Relaxed structures: P-3m1 CaI2(0001) on P4mm BaTiO3(210)

4 cells of CaI2(0001) on 2 of BaTiO3(210), with [1-100] along [001]; the film is strained by +4.2% and −0.6% in the plane and −1.9% along its normal. The learned potential PET-MAD placed the film on the substrate, for up to three pairs of terminations. DFT then relaxed up to 6 Å on each side of the interface, with the rest of the substrate held and the rest of the film rigid, and the same atoms of each slab alone.

The interface (22 Ba, 12 Ca, 24 I, 66 O and 22 Ti atoms), relaxed in r2SCAN+rVV10:
146
Lattice="8.0758 0 0 0 8.891 0 0 0 53.76" pbc="T T F"
O 3.878 2.6 7.371
O 7.916 2.6 7.371
Ti 2.057 2.871 7.803
Ti 6.095 2.871 7.803
O 1.995 7.292 7.815
O 6.033 7.292 7.815
O 1.975 4.438 8.55
O 6.013 4.438 8.55
Ba 4.03 8.812 8.452
Ba 8.068 8.812 8.452
O 1.952 1.781 9.205
O 5.99 1.781 9.205
Ti 2.083 6.333 9.259
Ti 6.121 6.333 9.259
O 3.945 6.262 9.485
O 7.983 6.262 9.485
Ba 0.004 3.646 10.392
Ba 4.042 3.646 10.392
O 1.95 8.058 10.362
O 5.988 8.058 10.362
O 3.93 0.906 11.155
O 7.968 0.906 11.155
Ti 2.094 0.82 11.293
Ti 6.132 0.82 11.293
O 1.968 5.273 11.306
O 6.005 5.273 11.306
O 1.96 2.625 12.079
O 5.998 2.625 12.079
Ba 0.011 7.054 12.074
Ba 4.049 7.054 12.074
O 1.974 0 13.006
O 6.012 0 13.006
Ti 2.087 4.446 13.006
O 3.953 4.446 13.006
Ti 6.125 4.446 13.006
O 7.991 4.446 13.006
Ba 0.013 1.778 13.895
Ba 4.051 1.778 13.895
O 1.974 6.224 13.895
O 6.012 6.224 13.895
O 1.974 3.556 14.784
O 6.012 3.556 14.784
Ti 2.087 8.002 14.784
O 3.953 8.002 14.784
Ti 6.125 8.002 14.784
O 7.991 8.002 14.784
O 1.974 0.889 15.673
O 6.012 0.889 15.673
Ba 0.013 5.335 15.673
Ba 4.051 5.335 15.673
Ti 2.087 2.667 16.563
O 3.953 2.667 16.563
Ti 6.125 2.667 16.563
O 7.991 2.667 16.563
O 1.974 7.113 16.563
O 6.012 7.113 16.563
Ba 0.013 0 17.452
Ba 4.051 0 17.452
O 1.974 4.446 17.452
O 6.012 4.446 17.452
O 1.974 1.778 18.341
O 6.012 1.778 18.341
Ti 2.087 6.224 18.341
O 3.953 6.224 18.341
Ti 6.125 6.224 18.341
O 7.991 6.224 18.341
Ba 0.013 3.556 19.23
Ba 4.051 3.556 19.23
O 1.974 8.002 19.23
O 6.012 8.002 19.23
Ti 2.087 0.889 20.119
O 3.953 0.889 20.119
Ti 6.125 0.889 20.119
O 7.991 0.889 20.119
O 1.974 5.335 20.119
O 6.012 5.335 20.119
O 1.971 2.685 20.999
O 6.008 2.686 21.009
Ba 0.011 7.133 21.027
Ba 4.048 7.134 21.027
O 1.972 0.029 21.878
O 6.011 0.03 21.88
Ti 2.113 4.476 21.86
O 3.941 4.451 21.925
Ti 6.147 4.475 21.862
O 7.974 4.452 21.926
Ba 0.001 1.731 22.748
Ba 4.041 1.733 22.751
O 1.957 6.189 22.8
O 5.994 6.196 22.8
O 1.969 3.523 23.637
O 6.011 3.546 23.671
Ti 2.046 7.911 23.73
Ti 6.081 7.908 23.729
O 3.967 7.966 23.688
O 8 7.964 23.687
O 1.955 0.788 24.684
O 5.996 0.79 24.698
Ba 0.001 5.308 24.815
Ba 4.045 5.303 24.826
Ti 2.034 2.749 25.284
Ti 6.08 2.737 25.307
O 1.975 7.174 25.419
O 6.013 7.168 25.427
O 3.958 2.435 25.468
O 8.02 2.436 25.472
Ba 4.009 8.815 26.166
Ba 8.049 8.814 26.164
O 1.956 4.178 26.282
O 5.988 4.106 26.372
I 5.966 1.204 29.222
I 2.038 3.366 29.238
I 6.027 5.756 29.161
I 1.949 7.9 29.286
Ca 7.435 3.504 30.818
Ca 3.401 5.598 30.901
Ca 7.309 7.862 31.047
Ca 3.291 1.255 31.087
I 0.586 1.251 32.704
I 4.821 3.457 32.677
I 0.722 5.648 32.662
I 4.654 7.86 32.728
I 6.116 1.22 36.105
I 2.078 3.443 36.105
I 6.116 5.666 36.105
I 2.078 7.889 36.105
Ca 3.446 1.22 37.847
Ca 7.484 3.443 37.847
Ca 3.446 5.666 37.847
Ca 7.484 7.888 37.847
I 0.774 1.22 39.587
I 4.812 3.443 39.587
I 0.774 5.666 39.587
I 4.812 7.889 39.587
I 6.285 1.226 42.956
I 2.247 3.449 42.956
I 6.285 5.672 42.956
I 2.247 7.894 42.956
Ca 3.624 1.225 44.69
Ca 7.662 3.448 44.69
Ca 3.624 5.67 44.69
Ca 7.662 7.893 44.69
I 0.959 1.225 46.423
I 4.997 3.447 46.423
I 0.959 5.67 46.423
I 4.997 7.893 46.423

The strained slab of P-3m1 CaI2(0001) alone (12 Ca and 24 I atoms), relaxed in r2SCAN+rVV10:
36
Lattice="8.0758 0 0 0 8.891 0 0 0 30.24" pbc="T T F"
I 5.892 1.226 6.556
I 1.855 3.451 6.555
I 5.896 5.673 6.554
I 1.856 7.895 6.556
Ca 3.229 1.227 8.287
Ca 7.265 3.448 8.284
Ca 3.23 5.671 8.284
Ca 7.267 7.895 8.287
I 0.564 1.228 10.026
I 4.603 3.45 10.025
I 0.566 5.671 10.021
I 4.603 7.896 10.023
I 6.075 1.225 13.368
I 2.037 3.448 13.368
I 6.075 5.671 13.368
I 2.037 7.894 13.368
Ca 3.405 1.225 15.11
Ca 7.443 3.448 15.11
Ca 3.405 5.671 15.11
Ca 7.443 7.893 15.11
I 0.733 1.225 16.85
I 4.771 3.448 16.85
I 0.733 5.671 16.85
I 4.771 7.894 16.85
I 6.244 1.231 20.22
I 2.206 3.454 20.22
I 6.244 5.677 20.22
I 2.206 7.899 20.22
Ca 3.583 1.23 21.954
Ca 7.621 3.453 21.954
Ca 3.583 5.676 21.954
Ca 7.621 7.898 21.954
I 0.917 1.23 23.686
I 4.955 3.452 23.686
I 0.917 5.675 23.686
I 4.955 7.898 23.686

The interface (22 Ba, 12 Ca, 24 I, 66 O and 22 Ti atoms), relaxed in r2SCAN+rVV10:
146
Lattice="8.0758 0 0 0 8.891 0 0 0 51.84" pbc="T T F"
O 1.963 1.147 6.653
O 6.001 1.147 6.653
Ba 4.011 5.435 6.786
Ba 8.049 5.435 6.786
O 3.969 2.899 7.441
O 8.007 2.899 7.441
O 1.975 7.042 7.507
O 6.013 7.042 7.507
Ti 2.055 2.573 7.63
Ti 6.093 2.573 7.63
Ba 0.012 0.02 8.085
Ba 4.05 0.02 8.085
O 1.955 4.552 8.24
O 5.993 4.552 8.24
Ti 2.047 6.312 9.217
O 3.962 6.265 9.248
Ti 6.085 6.312 9.217
O 8 6.265 9.248
O 1.974 1.81 9.292
O 6.012 1.81 9.292
O 1.954 8.04 10.135
O 5.992 8.04 10.135
Ba 0.009 3.605 10.187
Ba 4.047 3.605 10.187
O 3.939 0.886 11.014
O 7.977 0.886 11.014
Ti 2.115 0.859 11.053
Ti 6.153 0.859 11.053
O 1.971 5.321 11.054
O 6.009 5.321 11.054
O 1.974 2.667 11.924
O 6.012 2.667 11.924
Ba 0.013 7.113 11.924
Ba 4.051 7.113 11.924
O 1.974 0 12.813
O 6.012 0 12.813
Ti 2.087 4.446 12.813
O 3.953 4.446 12.813
Ti 6.125 4.446 12.813
O 7.991 4.446 12.813
Ba 0.013 1.778 13.702
Ba 4.051 1.778 13.702
O 1.974 6.224 13.702
O 6.012 6.224 13.702
O 1.974 3.556 14.591
O 6.012 3.556 14.591
Ti 2.087 8.002 14.591
O 3.953 8.002 14.591
Ti 6.125 8.002 14.591
O 7.991 8.002 14.591
O 1.974 0.889 15.48
O 6.012 0.889 15.48
Ba 0.013 5.335 15.48
Ba 4.051 5.335 15.48
Ti 2.087 2.667 16.369
O 3.953 2.667 16.369
Ti 6.125 2.667 16.369
O 7.991 2.667 16.369
O 1.974 7.113 16.369
O 6.012 7.113 16.369
Ba 0.013 0 17.258
Ba 4.051 0 17.258
O 1.974 4.446 17.258
O 6.012 4.446 17.258
O 1.974 1.778 18.147
O 6.012 1.778 18.147
Ti 2.087 6.224 18.147
O 3.953 6.224 18.147
Ti 6.125 6.224 18.147
O 7.991 6.224 18.147
Ba 0.013 3.556 19.036
Ba 4.051 3.556 19.036
O 1.974 8.002 19.036
O 6.012 8.002 19.036
Ti 2.087 0.889 19.925
O 3.953 0.889 19.925
Ti 6.125 0.889 19.925
O 7.991 0.889 19.925
O 1.974 5.335 19.925
O 6.012 5.335 19.925
Ba 0.015 7.171 20.85
Ba 4.042 7.175 20.849
O 1.966 2.713 20.851
O 6.001 2.712 20.862
O 1.97 0.063 21.625
O 6.006 0.072 21.637
Ti 6.126 4.518 21.625
Ti 2.095 4.499 21.651
O 3.944 4.428 21.776
O 7.967 4.436 21.768
Ba 0.004 1.694 22.526
Ba 4.054 1.704 22.566
O 1.962 6.181 22.57
O 5.988 6.173 22.561
O 3.967 7.976 23.438
O 7.975 7.968 23.436
O 1.93 3.572 23.651
Ti 2.095 7.918 23.657
Ti 6.112 7.896 23.657
O 6.002 3.558 23.776
O 1.973 0.905 24.335
Ba 0.009 5.43 24.435
O 6.027 0.903 24.456
Ba 4.01 5.393 24.458
Ti 2.008 2.485 25.096
O 6.032 6.914 25.096
O 2.004 6.987 25.123
Ti 6.184 2.48 25.175
O 8.005 2.745 25.515
O 3.754 2.795 25.559
I 1.761 0.898 28.037
I 5.838 3.212 28.133
I 1.77 5.331 28.053
I 5.892 7.65 28.108
Ca 3.229 7.597 29.72
Ca 7.237 0.923 29.839
Ca 3.106 3.119 29.783
Ca 7.238 5.459 29.855
I 4.537 0.943 31.517
I 4.528 5.356 31.499
I 0.495 3.175 31.562
I 0.608 7.627 31.551
I 1.922 0.94 34.977
I 5.96 3.163 34.977
I 1.922 5.385 34.977
I 5.96 7.608 34.977
Ca 7.328 0.94 36.718
Ca 3.29 3.163 36.718
Ca 7.328 5.385 36.718
Ca 3.29 7.608 36.718
I 4.656 0.94 38.458
I 0.618 3.163 38.458
I 4.656 5.385 38.458
I 0.618 7.608 38.458
I 2.091 0.946 41.828
I 6.129 3.169 41.828
I 2.091 5.391 41.828
I 6.129 7.614 41.828
Ca 7.506 0.945 43.562
Ca 3.468 3.167 43.562
Ca 7.506 5.39 43.562
Ca 3.468 7.613 43.562
I 4.84 0.944 45.294
I 0.802 3.167 45.294
I 4.84 5.39 45.294
I 0.802 7.613 45.294
